Relaxed point defects in Li6CdGe3Te2Se4S4 (P1)

Each is one defect in a periodic cell, named by the atoms that it adds and removes. Nearby atoms may have rearranged, and its site needn't be the most stable one. Unless it was free, the lattice is the bulk crystal's, which may come from another functional.

One Ge vacancy (Cd3Ge8Li18S12Se12Te6, charge -3, atomic moments summing to 0.6 μB), loosely relaxed in r2SCAN:
59
Lattice="-8.179 5.72 0.069 1.9452 2.8366 10.1874 8.1627 11.4169 -0.0977" pbc="T T T"
S 6.22 12.749 0.04
Ge 0.021 0.295 0.159
Te -6.156 7.627 0.629
Se -3.519 10.218 1.747
Se -4.245 4.215 1.928
Te 0.055 4.263 1.93
Li -2.881 7.873 1.876
Se 4.072 9.784 1.851
Li -2.218 13.851 1.886
Li -2.184 2.73 2.023
Te -0.59 9.931 1.954
Ge 1.903 8.691 2.105
Ge 1.998 14.24 2.056
Te -0.14 15.74 2.197
Se 1.964 7.235 4.043
Cd -4.068 11.393 3.989
Cd 4.262 11.359 4.003
Se 2.024 12.929 4.022
Se -2.021 7.229 4.143
Se 6.386 12.955 4.095
Cd -4.054 5.518 4.308
Li -0.119 11.456 4.297
Se -2.017 13.036 4.25
Li -0.033 5.687 4.376
Li 0.017 17.058 4.565
Se 2.086 17.709 5.582
Ge -2.051 8.612 6.133
S -0.238 9.896 6.107
S -0.023 4.142 6.211
Li 1.816 8.596 6.21
Ge 6.049 8.565 6.199
Se -4.038 9.923 6.213
Se 4.046 9.932 6.22
Ge 6.419 14.151 6.189
Li 1.869 14.523 6.21
S -0.334 15.507 6.249
Se 4.406 15.312 6.294
Li 1.987 2.866 6.457
Li -4.285 6.178 7.653
S -2.105 7.21 7.832
Li 4.143 11.917 7.921
S 6.425 12.766 7.905
Li 0.372 17.264 7.905
S -2.172 12.933 8.008
Li 3.971 5.987 8.138
Li -0.167 11.439 8.102
Li -0.102 5.664 8.181
S 1.871 7.232 8.197
S 1.907 12.986 8.185
S 2.167 18.999 8.585
Li -2.089 8.439 9.839
Li -1.778 14.363 9.844
Li 6.418 13.997 9.924
S 0.164 15.768 9.911
Ge 1.763 8.524 9.989
S -0.079 9.757 10.034
Ge 1.748 14.26 9.974
Te 4.035 15.668 10.033
Te 3.956 10.058 10.052

One interstitial S atom (Cd3Ge9Li18S13Se12Te6, charge -2), relaxed in r2SCAN:
61
Lattice="-8.179 5.72 0.069 1.9452 2.8366 10.1874 8.1627 11.4169 -0.0977" pbc="T T T"
Ge -0.096 11.511 0.1
S -1.939 12.721 0.185
Se -4.018 4.304 1.725
Ge 2.14 14.47 1.809
Te -0.084 15.883 1.923
Li -2.228 2.516 1.975
Li -2.138 8.267 1.95
Se -4.161 9.815 1.994
Se 4.021 9.868 1.965
Te -0.084 4.315 2.076
Ge 2.083 8.518 2.109
Li -2.151 14.042 2.122
Ge -6.125 8.509 2.161
Te -0.038 10.043 2.308
Se 2.009 13.218 3.7
Cd -4.13 5.52 4.08
Se -6.238 7.214 4.124
Se 2.04 7.279 4.118
Se -2.15 7.221 4.205
Cd -3.949 11.419 4.2
Se 6.125 12.915 4.161
Cd 3.947 11.312 4.333
Se -1.744 12.854 4.251
Li -0.096 5.869 4.449
Li 8.059 11.354 4.444
Li 0.225 11.408 4.699
S 2.075 11.416 6.147
Ge 6.105 14.291 6.123
Se 4.022 15.467 6.145
Li 1.719 2.93 6.214
S -0.289 4.221 6.164
Ge -2.241 8.496 6.236
S -0.443 9.671 6.22
Li 1.897 8.932 6.289
Se 4.53 9.566 6.349
Se -4.227 9.894 6.331
Li 1.928 13.883 6.314
Ge -1.68 14.099 6.327
S 0.087 15.456 6.27
Li 3.918 11.794 7.728
Li 4.149 6.323 7.796
S 6.08 12.91 7.844
Li 3.803 17.478 7.767
S -2.283 7.13 7.972
Li 0.259 11.287 8.006
S -1.742 12.692 8.04
Li -0.207 5.762 8.11
S 1.913 7.28 8.213
Li -0.153 17.006 8.189
S 1.764 18.704 8.178
S 1.998 13.022 8.618
Li -1.821 8.519 9.796
Ge 1.764 2.923 9.928
Li 6.256 14.053 9.909
Te 4.035 15.79 9.916
Ge 1.909 8.536 9.997
Te 4.117 9.995 10.047
Te -4.177 10.115 10.035
Li -1.759 13.985 9.999
S -0.036 4.175 10.09
S 0.152 9.833 10.148

One interstitial S atom (Cd3Ge9Li18S13Se12Te6, charge -1, atomic moments summing to 0.7 μB), loosely relaxed in r2SCAN:
61
Lattice="-8.179 5.72 0.069 1.9452 2.8366 10.1874 8.1627 11.4169 -0.0977" pbc="T T T"
Ge -0.12 11.514 0.063
S -1.956 12.722 0.123
Se -4.047 4.247 1.768
Ge 2.101 14.433 1.844
Te -0.103 15.866 1.939
Li -2.213 2.496 1.968
Li -2.158 8.261 1.971
Se -4.161 9.819 1.959
Se 4.007 9.867 1.966
Te -0.092 4.308 2.093
Ge -6.127 8.513 2.15
Ge 2.06 8.531 2.132
Li -2.174 14.041 2.055
Te -0.066 10.055 2.27
Se 2.032 13.167 3.751
Cd -4.095 5.543 4.09
Se -6.208 7.225 4.117
Se 2.035 7.281 4.127
Se -2.114 7.25 4.228
Cd -3.967 11.407 4.163
Se -1.755 12.864 4.187
Se 6.157 12.916 4.168
Cd 4.018 11.335 4.271
Li 8.113 11.397 4.398
Li -0.089 5.854 4.466
Li 0.258 11.421 4.666
Ge 6.116 14.292 6.138
Li 1.734 2.919 6.217
S -0.276 4.206 6.176
Ge -2.23 8.541 6.245
S -0.433 9.747 6.223
S 2.204 11.339 6.174
Ge -1.695 14.158 6.197
S 0.074 15.48 6.205
Se 4.045 15.484 6.163
Li 1.822 8.842 6.314
Se -4.221 9.909 6.311
Li 1.978 13.933 6.325
Se 4.428 9.575 6.384
Li 4.098 6.281 7.805
Li 3.96 11.812 7.836
Li 3.852 17.491 7.791
S -1.831 12.8 7.942
S 6.097 12.903 7.852
S -2.245 7.165 7.968
Li -0.198 5.747 8.119
Li 0.171 11.28 8.106
S 1.906 7.275 8.24
Li -0.134 17.027 8.161
S 1.795 18.687 8.175
S 1.965 12.993 8.585
Ge 1.786 2.905 9.924
Li -1.834 8.476 9.855
Li 6.274 14.052 9.91
Te 4.022 15.766 9.941
Ge 1.884 8.527 10.028
Te -4.156 10.093 10.035
Li -1.788 14.002 9.974
S 8.149 15.569 9.998
Te 4.095 9.991 10.089
S 0.119 9.816 10.184

One interstitial Se atom (Cd3Ge9Li18S12Se13Te6, charge -2), loosely relaxed in r2SCAN:
61
Lattice="-8.179 5.72 0.069 1.9452 2.8366 10.1874 8.1627 11.4169 -0.0977" pbc="T T T"
Ge -0.096 11.525 0.107
S -1.94 12.734 0.188
Se -4.01 4.311 1.718
Ge 2.146 14.476 1.809
Se 4.019 9.859 1.939
Te -0.081 15.895 1.916
Li -2.227 2.523 1.966
Li -2.14 8.265 1.958
Se -4.156 9.814 1.993
Te -0.078 4.309 2.076
Ge 2.076 8.521 2.109
Li -2.14 14.056 2.119
Ge -6.122 8.505 2.155
Te -0.036 10.033 2.298
Se 2.013 13.214 3.697
Cd -4.123 5.517 4.067
Se -6.229 7.213 4.122
Se 2.042 7.267 4.106
Se -2.15 7.219 4.206
Cd -3.944 11.412 4.199
Se -1.754 12.862 4.243
Se 6.148 12.922 4.151
Cd 3.998 11.302 4.291
Li -0.097 5.869 4.439
Li 8.071 11.352 4.438
Li 0.141 11.373 4.665
Ge 6.115 14.299 6.114
Se 4.035 15.475 6.142
Li 1.718 2.931 6.208
S -0.281 4.23 6.159
Ge -2.261 8.486 6.24
S -0.461 9.661 6.24
Se 2.063 11.402 6.158
Li 1.867 8.838 6.288
Se 4.542 9.563 6.345
Se -4.239 9.896 6.333
Li 1.94 13.958 6.326
Ge -1.673 14.097 6.328
S 0.086 15.47 6.275
Li 4.149 6.324 7.795
Li 3.971 11.808 7.798
S 6.103 12.926 7.841
Li 3.79 17.477 7.769
S -2.299 7.121 7.977
S -1.748 12.696 8.05
Li -0.221 5.76 8.11
Li 0.211 11.278 8.073
S 1.909 7.26 8.223
Li -0.144 17.012 8.196
S 1.761 18.711 8.174
S 2.003 13.035 8.623
Li -1.827 8.516 9.789
Ge 1.765 2.932 9.922
Li 6.253 14.073 9.902
Te 4.028 15.793 9.91
Ge 1.903 8.527 10.001
Te -4.174 10.115 10.031
Li -1.75 13.99 10.006
S -0.036 4.183 10.083
Te 4.122 9.985 10.055
S 0.146 9.823 10.163

One interstitial Se atom (Cd3Ge9Li18S12Se13Te6, charge -1, atomic moments summing to 0.7 μB), loosely relaxed in r2SCAN:
61
Lattice="-8.179 5.72 0.069 1.9452 2.8366 10.1874 8.1627 11.4169 -0.0977" pbc="T T T"
S -1.833 6.965 0.006
Ge -0.124 11.529 0.062
S -1.962 12.733 0.126
Se -4.047 4.247 1.768
Se 4.01 9.856 1.934
Ge 2.1 14.432 1.853
Te -0.103 15.873 1.941
Li -2.213 2.506 1.963
Li -2.163 8.256 1.972
Se -4.158 9.818 1.957
Te -0.091 4.307 2.093
Ge -6.125 8.512 2.149
Ge 2.058 8.53 2.121
Li -2.164 14.049 2.056
Te -0.073 10.044 2.253
Se 2.04 13.144 3.753
Cd -4.086 5.548 4.079
Se -6.198 7.229 4.119
Se 2.034 7.271 4.109
Se -2.113 7.256 4.228
Cd 4.082 11.322 4.221
Cd -3.967 11.397 4.165
Se -1.764 12.872 4.187
Se 6.186 12.933 4.159
Li -0.092 5.857 4.454
Li -0.052 17.12 4.464
Li 0.187 11.393 4.621
Ge 6.13 14.304 6.132
Li 1.733 2.924 6.217
S -0.267 4.222 6.172
S -0.441 9.736 6.237
Se 2.198 11.314 6.202
Ge -1.687 14.151 6.211
S 0.069 15.493 6.209
Se 4.06 15.495 6.157
Ge -2.244 8.536 6.251
Li 1.79 8.743 6.309
Se -4.23 9.914 6.319
Li 1.982 14.006 6.319
Se 4.434 9.568 6.369
Li 4.104 6.286 7.809
S 6.123 12.919 7.848
Li 3.841 17.495 7.79
Li 4.012 11.833 7.905
S -2.257 7.159 7.974
S -1.825 12.796 7.959
Li -0.212 5.745 8.123
Li 0.124 11.274 8.155
Li -0.128 17.033 8.167
S 1.791 18.694 8.176
S 1.899 7.248 8.255
S 1.972 13.01 8.578
Ge 1.783 2.91 9.926
Li -1.844 8.468 9.857
Li 6.269 14.071 9.903
Te 4.02 15.775 9.938
Ge 1.881 8.52 10.028
Te -4.156 10.093 10.035
Li -1.789 14.009 9.979
S 8.147 15.576 9.999
Te 4.091 9.984 10.082

One interstitial Te atom (Cd3Ge9Li18S12Se12Te7, charge -2), loosely relaxed in r2SCAN:
61
Lattice="-8.179 5.72 0.069 1.9452 2.8366 10.1874 8.1627 11.4169 -0.0977" pbc="T T T"
S 6.269 12.617 -0.078
Te 2.218 7.056 0.019
S -1.833 6.789 0.148
Li -2.148 2.497 1.993
Se -4.019 4.184 1.951
Se -4.031 9.73 1.982
Se 4.053 9.774 2.048
Ge 2.168 14.297 2.006
Te -0.004 4.231 2.133
Li -1.937 8.261 2.054
Li -2.126 13.985 2.066
Te -0.027 15.765 2.081
Ge -6.029 8.485 2.197
Ge 2.036 8.503 2.264
Te 0.042 10.107 2.426
Se 2.041 13.153 4.028
Cd -4.063 5.583 4.177
Se 2.086 7.142 4.213
Se -6.165 7.231 4.185
Cd -3.939 11.291 4.186
Cd 4.046 11.417 4.177
Se 6.175 13.019 4.204
Se -2.006 7.169 4.275
Se -1.836 12.882 4.268
Li 8.097 11.485 4.38
Li -0.01 5.741 4.516
Li 0.172 11.671 5.151
Ge -2.024 14.272 6.213
Li 1.813 14.325 6.231
Ge 6.101 14.355 6.189
S -0.249 15.611 6.208
Li 1.819 2.871 6.32
S -0.211 4.167 6.28
Ge -2.11 8.433 6.285
S -0.335 9.675 6.316
Se 4.155 9.8 6.256
Se 4.074 15.591 6.266
Li 1.837 8.641 6.385
Se -4.101 9.797 6.356
S 1.761 12.122 7.038
Li 4.064 6.114 7.919
Li 3.932 11.75 7.898
S 5.971 12.998 7.911
S -2.134 7.092 8.03
Li 7.84 11.559 8.005
S -2.039 12.923 7.968
Li -0.231 11.184 8.146
Li 3.978 17.427 8.051
Li -0.134 5.655 8.238
S 1.934 7.168 8.323
S 1.879 18.622 8.279
Ge 1.618 15.321 8.921
Te 1.657 12.755 9.603
Li -1.814 8.295 9.99
Li 6.32 13.948 10.044
Li -1.406 13.986 9.979
Ge 10.022 14.219 9.96
Ge 1.956 8.47 10.089
Te -4.075 9.979 10.131
Te 4.127 15.688 10.137
S -0.192 15.993 10.105

One interstitial Te atom (Cd3Ge9Li18S12Se12Te7, charge -1, atomic moments summing to 0.6 μB), loosely relaxed in r2SCAN:
61
Lattice="-8.179 5.72 0.069 1.9452 2.8366 10.1874 8.1627 11.4169 -0.0977" pbc="T T T"
S 6.252 12.629 -0.059
Te 2.199 7.064 0.03
S -1.822 6.837 0.105
Se -4.005 4.201 1.924
Li -2.141 2.498 2.018
Se -4.034 9.734 1.994
Se 4.014 9.783 2.014
Ge 2.16 14.366 2.002
Te -0.031 4.247 2.145
Li -1.979 8.219 2.075
Li -2.138 14.043 2.125
Te -0.028 15.804 2.084
Ge -6.044 8.506 2.203
Ge 2.029 8.481 2.266
Te 0.022 10.079 2.335
Se 2.05 13.111 3.951
Cd -4.088 5.582 4.177
Se 2.105 7.12 4.206
Se -6.183 7.246 4.186
Cd -3.906 11.289 4.218
Cd 4.092 11.391 4.182
Se 6.195 13.019 4.227
Se -2.017 7.147 4.29
Se -1.788 12.888 4.281
Li 8.113 11.474 4.44
Li -0.009 5.749 4.534
Li 0.201 11.584 5.037
Ge -1.958 14.248 6.245
Li 1.862 14.264 6.158
Ge 6.096 14.363 6.2
Li 1.802 2.905 6.31
S -0.232 4.182 6.298
Ge -2.119 8.436 6.283
S -0.327 9.645 6.282
Se 4.202 9.767 6.254
S -0.157 15.586 6.291
Se 4.04 15.591 6.29
Li 1.847 8.617 6.383
Se -4.106 9.797 6.381
S 1.778 12.07 7.008
Li 4.07 6.123 7.918
Li 3.981 11.702 7.854
S 5.972 13.001 7.919
S -2.122 7.118 8.041
Li 7.849 11.584 8.027
S -1.996 12.896 7.992
Li 3.976 17.515 7.966
Li -0.251 11.14 8.089
Li -0.144 5.659 8.253
S 1.927 7.15 8.328
S 1.86 18.652 8.266
Ge 1.601 15.261 9.138
Te 1.73 12.653 9.508
Ge 10.017 14.252 9.947
Li -1.814 8.345 9.986
Li -1.585 14.02 10.022
Li 6.282 13.988 10.03
Ge 1.936 8.451 10.088
Te -4.079 10.005 10.147
Te 4.08 15.802 10.074
S -0.21 15.99 10.158

One interstitial Cd atom (Cd4Ge9Li18S12Se12Te6, charge +2), loosely relaxed in r2SCAN:
61
Lattice="-8.179 5.72 0.069 1.9452 2.8366 10.1874 8.1627 11.4169 -0.0977" pbc="T T T"
S 6.284 12.664 -0.005
S -1.862 6.909 0.085
Te 2.165 6.976 0.062
Te -6.049 7.132 0.054
S -1.859 12.572 0.055
Se 4.016 9.734 1.905
Li -2.152 2.53 2.033
Li -2.207 13.853 2.01
Se -4.21 4.11 2.142
Li -2.19 8.167 2.054
Se -4.148 9.753 2.09
Ge 1.942 14.248 2.107
Te -0.193 15.72 2.117
Te -0.098 4.297 2.208
Ge 2.047 8.452 2.222
Te -0.086 9.966 2.155
Ge -6.14 8.5 2.269
Cd 4.108 11.21 4.09
Se 1.952 12.921 4.093
Se 2.023 7.225 4.205
Li 4.012 14.27 4.245
Cd -4.059 5.889 4.308
Se -6.283 7.268 4.273
Cd -4.014 11.318 4.281
Se -1.976 13.011 4.318
Se 6.128 12.998 4.293
Se -1.924 7.34 4.365
Li 8.067 11.432 4.432
Li -0.042 5.78 4.573
Li -0.117 11.428 4.566
S -0.188 4.207 6.343
Se 4.061 9.767 6.27
S -0.215 9.895 6.33
Ge -1.989 14.273 6.332
Ge 6.2 14.371 6.293
S -0.262 15.642 6.308
Se 4.104 15.59 6.322
Li 1.844 2.908 6.41
Li 1.734 8.547 6.426
Ge -2.019 8.624 6.391
Se -4.069 9.855 6.448
Li 1.728 14.328 6.365
Li 4.053 6.1 8.023
S -2.048 12.923 8.049
S 6.222 12.983 8.028
Li -4.167 6.232 8.086
S -2.048 7.211 8.078
Cd 4.077 11.691 8.094
Li -0.115 5.687 8.31
Li -0.159 11.307 8.283
S 1.863 12.908 8.323
Li -0.044 17.033 8.312
S 1.862 18.638 8.336
S 1.92 7.15 8.372
Ge 10.015 14.239 10.005
Li -1.82 8.318 10.122
Ge 1.824 8.437 10.12
Li -1.751 13.914 10.131
Li 6.333 14.099 10.096
Ge 1.9 14.203 10.132
Te 4.07 15.716 10.088

One interstitial Ge atom (Cd3Ge10Li18S12Se12Te6, charge +4), loosely relaxed in r2SCAN:
61
Lattice="-8.179 5.72 0.069 1.9452 2.8366 10.1874 8.1627 11.4169 -0.0977" pbc="T T T"
S -1.88 12.727 0.001
Li -2.213 8.3 1.831
Se -4.174 9.866 1.835
Li -2.231 2.47 1.853
Se -4.111 4.116 1.889
Te -0.071 4.272 1.912
Se 4.073 9.897 1.936
Li -2.142 14.012 1.94
Te -0.126 10.108 2.047
Ge 2.042 14.317 2.029
Te -0.094 15.803 2.026
Ge -6.078 8.486 2.097
Ge 2.067 8.739 2.103
Cd 4.118 11.66 3.936
Se -1.877 7.219 4.045
Cd -4.043 5.585 4.096
Se -6.114 7.274 4.083
Cd -3.857 11.206 4.068
Se 6.264 13.074 4.065
Se 1.984 13.153 4.073
Se 2.056 7.245 4.164
Se -1.963 12.998 4.196
Li 8.145 11.517 4.33
Li -0.032 5.654 4.384
Li 0.088 11.609 4.353
Ge -2.013 8.386 6.031
S -0.138 4.13 6.108
Ge 2.084 8.702 6.088
S 0.093 9.836 6.112
Ge 6.17 14.336 6.089
Se -3.889 9.759 6.239
Se 4.043 10.017 6.186
Ge -1.924 14.231 6.192
S -0.329 15.682 6.195
Se 4.183 15.66 6.224
Li 1.824 2.809 6.258
Li 1.848 14.521 6.276
Li 4.134 5.99 7.801
S 6.122 12.915 7.768
S -1.873 7.201 7.879
S -2.086 12.937 7.93
Li -4.071 6.155 8.009
S 2.058 7.396 7.999
Li 3.97 12.071 7.96
Li -0.18 5.367 8.087
Li -0.048 8.565 8.113
Li 8.076 11.432 8.116
S 1.891 13.08 8.219
S 1.956 18.598 8.198
Li -0.011 11.658 8.257
Li 6.343 14.002 9.838
Li -1.772 14.116 9.932
Ge 10.018 14.186 9.865
Li -1.972 8.356 10.05
Te -4.141 10.015 10.026
Ge 1.884 14.38 9.97
S 8.235 15.451 10.001
Te 4.124 15.732 10.033
Ge 2.075 8.688 10.053
S 0.158 9.788 10.054
Te 4.207 10.15 10.098

One interstitial Ge atom (Cd3Ge10Li18S12Se12Te6, charge +2), loosely relaxed in r2SCAN:
61
Lattice="-8.179 5.72 0.069 1.9452 2.8366 10.1874 8.1627 11.4169 -0.0977" pbc="T T T"
S 6.264 12.684 -0.059
S -1.848 12.448 0.195
Li -2.138 8.147 1.946
Se -4.079 9.778 1.947
Se 4.02 9.787 1.86
Li -2.169 2.588 1.974
Se -4.169 4.15 1.977
Te -0.077 4.35 2.034
Li -2.237 13.92 1.979
Te -0.152 15.689 2.016
Ge 2.093 8.423 2.122
Ge -6.105 8.601 2.099
Te -0.037 9.912 2.15
Ge 2.057 14.24 2.101
Cd -4.113 5.853 4.041
Se 2.098 7.163 4.099
Se -6.306 7.354 4.098
Cd 4.057 11.285 4.073
Cd -3.88 11.381 4.106
Se 1.988 12.975 4.074
Li 8.049 11.423 4.214
Se 6.026 13.136 4.234
Se -1.923 7.258 4.261
Se -1.873 13.103 4.254
Li 0.022 5.734 4.439
Li -0.04 11.47 4.477
Ge 5.692 14.631 6.087
S -0.115 9.862 6.201
Se 3.743 15.853 6.191
S -0.415 4.137 6.275
Li 1.869 8.546 6.275
Ge -1.918 8.604 6.251
Li -5.961 8.701 6.261
Se 4.085 9.862 6.265
Se -3.893 9.955 6.315
Ge -2.055 14.348 6.273
Li 1.656 14.316 6.267
S -0.302 15.775 6.274
Ge 7.987 12.991 6.426
S 5.995 13.161 7.777
Li 4.11 6.191 7.918
Li 4.019 11.759 7.93
S -2.032 7.203 7.952
S -1.964 12.955 7.953
Li -4.173 6.269 8.053
Li -0.042 11.365 8.151
S 1.78 18.747 8.239
Li -0.089 5.726 8.272
S 1.946 7.169 8.255
S 1.966 12.953 8.261
Li 0.438 16.543 8.459
Li -1.799 8.33 9.985
Ge 1.874 8.529 9.961
Te 4.113 9.954 10.048
Li -1.852 13.987 10.024
Li 6.312 14.093 9.983
Ge 1.866 2.909 10.112
S 0.086 9.778 10.128
Te -4.084 10.005 10.109
Ge 1.931 14.098 10.122
Te 4.043 15.724 10.05

One interstitial Ge atom (Cd3Ge10Li18S12Se12Te6, charge +3, atomic moments summing to 0.7 μB), loosely relaxed in r2SCAN:
61
Lattice="-8.179 5.72 0.069 1.9452 2.8366 10.1874 8.1627 11.4169 -0.0977" pbc="T T T"
Se -4.163 9.847 1.839
Se 4.094 9.896 1.832
Li -2.196 2.489 1.878
Se -4.107 4.107 1.909
Li -2.19 8.302 1.864
Ge 2.101 8.689 1.939
Li -2.145 14.002 1.912
Te -0.088 10.088 1.995
Ge 2.05 14.296 2.032
Te -0.086 15.789 2.026
Te -0.057 4.266 2.075
Ge -6.076 8.485 2.139
Se 2.039 7.235 3.9
Cd 4.12 11.569 3.913
Cd -3.917 11.282 4.04
Cd -3.994 5.604 4.108
Se -6.1 7.246 4.116
Se -1.88 7.271 4.102
Se 1.996 13.107 4.061
Se 6.244 13.058 4.083
Se -1.952 13.007 4.174
Li 8.142 11.521 4.324
Li 0.067 11.569 4.344
Li -0.015 5.719 4.448
S -0.145 4.145 6.148
Ge -2.004 8.511 6.066
Ge 2.068 8.546 6.074
S 0.015 9.857 6.148
Se 4.07 9.989 6.146
Ge 6.17 14.334 6.102
Se -3.939 9.836 6.233
Ge -1.948 14.269 6.168
S -0.297 15.677 6.172
Se 4.181 15.658 6.228
Li 1.85 2.841 6.256
Li 1.847 14.498 6.254
Li 4.113 6.038 7.85
S 6.129 12.927 7.79
S -1.904 7.263 7.89
Li 3.974 12.05 7.878
S -2.067 12.943 7.897
Li -4.068 6.179 8.002
Li -0.152 5.434 8.121
Li 8.074 11.427 8.093
S 2.024 7.346 8.218
Li -0.024 8.569 8.157
Li -0.014 11.611 8.239
S 1.891 13.067 8.198
S 1.951 18.621 8.201
Li 6.347 14.053 9.826
Li -1.783 14.1 9.919
Ge 10.033 14.201 9.877
Te 4.177 10.092 9.951
Ge 1.874 14.365 9.955
S 8.25 15.47 10.021
Te 4.107 15.748 10.019
Li -1.962 8.374 10.08
S 0.143 9.765 10.128
Te -4.138 10.025 10.066
S 0.059 15.562 10.149
Ge 2.039 8.61 10.159

S in place of one Li atom (Cd3Ge9Li17S13Se12Te6, charge +1), relaxed in r2SCAN:
60
Lattice="-8.179 5.72 0.069 1.9452 2.8366 10.1874 8.1627 11.4169 -0.0977" pbc="T T T"
Ge -0.117 0.169 0.096
S 6.212 12.761 0.106
Se -3.988 9.75 1.834
Se 4.031 9.836 1.819
Se -4.158 4.182 1.94
Li -2.225 13.938 1.919
Li -2.059 8.116 1.983
Ge -5.981 8.512 2.03
Li -2.175 2.687 2.126
Te 0.052 4.295 2.06
Ge 2.098 8.489 2.079
Te -0.051 10.011 2.06
Ge 2.069 14.271 2.075
Te -0.138 15.744 2.162
Se 2.14 7.197 4.048
Se -6.105 7.35 4.021
Cd 4.159 11.324 4.042
Se 2.035 12.976 4.026
Cd -3.983 5.757 4.119
Cd -3.907 11.242 4.091
Se -1.922 13.005 4.175
Se 6.199 13.057 4.248
Se -1.752 7.157 4.263
Li -0.004 11.48 4.445
Li 8.205 11.598 4.428
Li 0.18 5.644 4.525
Ge -1.828 8.597 6.204
Se -3.902 9.706 6.217
S -0.034 9.879 6.189
Se 4.137 9.86 6.208
Ge -2.011 14.307 6.175
S -0.232 15.632 6.158
Se 3.984 15.665 6.226
Li 1.936 8.555 6.254
Ge 5.856 14.214 6.26
Li 1.76 14.318 6.258
S -0.43 4.159 6.679
S 1.271 2.989 6.776
Li 4.092 6.071 7.715
Li -4.192 6.393 7.828
S -1.978 7.202 7.929
Li 3.915 11.746 7.938
S -2.024 12.922 7.881
S 5.953 12.909 7.999
Li 7.744 11.182 8.096
Li -0.089 11.353 8.155
S 1.88 12.938 8.236
S 1.988 7.179 8.259
S 1.497 18.848 8.366
Li -0.037 5.875 8.529
Li -1.8 14.01 9.934
Li -1.816 8.345 9.961
Ge 1.93 8.509 9.997
Te -4.099 9.995 9.99
Te 4.131 9.968 10.045
Ge 1.868 14.235 9.99
Li 6.217 14.183 9.961
Te 3.976 15.884 9.956
S 0.121 9.733 10.161
S 0.063 15.479 10.165

S in place of one Li atom (Cd3Ge9Li17S13Se12Te6, charge +3), loosely relaxed in r2SCAN:
60
Lattice="-8.179 5.72 0.069 1.9452 2.8366 10.1874 8.1627 11.4169 -0.0977" pbc="T T T"
S -1.716 6.852 0.103
Ge 2.022 14.19 1.684
Se 4.181 9.765 1.767
Li -2.104 2.432 1.863
Se -4.122 3.947 1.884
Li -2.073 13.898 1.917
Te -0.073 4.28 2.013
Te -0.045 15.728 1.963
Ge 2.222 8.515 2.069
Ge -6.241 8.39 2.234
Se -4.289 9.931 2.303
Te 0.308 10.51 2.36
S -2.586 8.501 2.474
Se 1.787 12.376 3.438
Cd -4.368 5.437 4.028
Cd 4.333 11.128 4.038
Se 6.15 12.973 4.049
Se 1.873 7.364 4.077
Li -0.198 5.89 4.242
Se -6.257 7.232 4.255
Se -2.04 13.143 4.269
Se -2.335 7.405 4.381
Li 8.054 11.436 4.369
Cd 4.057 5.924 4.483
Li -0.246 11.933 5.281
S -0.347 4.297 6.018
Ge 6.126 14.298 6.039
Se 3.995 15.443 6.093
Ge 6.156 8.686 6.25
S -0.154 15.576 6.18
Li 1.682 3.017 6.296
Li 1.855 8.628 6.327
Se 4.105 9.908 6.322
S -0.192 9.917 6.363
Ge -2.068 8.815 6.451
Se -4.136 9.964 6.519
Li 1.785 14.327 6.684
Li -4.19 6.191 7.673
S 6.188 12.957 7.768
S -2.069 7.19 7.898
Li 4.139 11.852 7.975
S -1.955 12.955 7.973
Li -0.065 5.651 8.067
Li 4.133 6.198 8.083
Li -0.074 17.14 8.097
S 1.916 18.659 8.139
S 1.981 7.132 8.18
Li -0.088 11.28 8.422
S 1.944 12.745 8.474
Te 4.136 15.708 9.694
Li 6.45 14.045 9.81
Ge 1.933 2.818 9.912
Ge 1.94 8.429 9.926
Li -1.684 8.286 9.985
Ge 1.946 14.326 9.953
S 0.16 4.08 10.067
Te 4.164 9.917 10.084
Li -1.686 13.996 10.057
S 0.137 15.503 10.133
Te -3.987 9.972 10.184

S in place of one Li atom (Cd3Ge9Li17S13Se12Te6, charge -1), relaxed in r2SCAN:
60
Lattice="-8.179 5.72 0.069 1.9452 2.8366 10.1874 8.1627 11.4169 -0.0977" pbc="T T T"
S 6.274 12.687 -0.053
Li -3.826 5.525 0.035
S -2.291 6.671 1.511
Se 3.988 9.814 1.877
Li -2.246 2.634 1.969
Te -0.154 4.429 2.038
Se -4.079 9.786 2.013
Te -0.283 9.772 1.961
Li -2.237 13.907 1.974
Ge 2.053 2.935 2.114
Se -4.288 4.137 2.113
Ge 2.016 8.499 2.068
Te -0.189 15.744 2.114
Ge 1.967 14.204 2.206
Se 2.003 7.243 4.058
Cd 4.113 11.415 4.067
Se 1.858 12.856 4.145
Cd -3.978 5.912 4.203
Se -6.228 7.369 4.18
Cd -4.027 11.299 4.191
Se 6.155 13.099 4.152
Se -1.949 7.607 4.326
Se -1.972 13.002 4.273
Li -0.161 11.276 4.391
Li 8.086 11.571 4.372
Li -0.149 5.925 4.463
S -0.232 4.284 6.197
Li 1.865 8.621 6.235
Se 4.124 9.91 6.231
Ge -2.005 14.379 6.232
Ge 6.121 14.429 6.154
S -0.215 15.681 6.192
Se 4.092 15.707 6.221
Li 1.821 2.985 6.346
Li 1.842 14.396 6.25
Ge -1.99 8.628 6.43
Se -4.04 9.912 6.443
S -0.168 9.934 6.365
Li 4.076 11.88 7.899
S 6.129 13.032 7.861
Li 4.196 6.075 7.959
Li -0.043 11.674 8.035
S -2.011 13.047 7.989
Li 4.023 17.6 7.991
S 2.062 7.07 8.103
Li 8.059 11.414 8.121
Li -0.099 5.693 8.212
S -2.033 7.251 8.156
S 1.983 13.009 8.218
S 1.882 18.69 8.292
Ge 2.11 8.386 9.839
S 0.261 9.675 9.758
Li 6.313 14.094 9.948
Te 4.23 9.995 10.014
Ge 1.864 2.852 10.086
Li -1.761 14.019 10.12
Ge 1.889 14.205 10.064
Te 4.048 15.733 10.135
Te -4.097 10.013 10.212
S 0.1 15.489 10.182
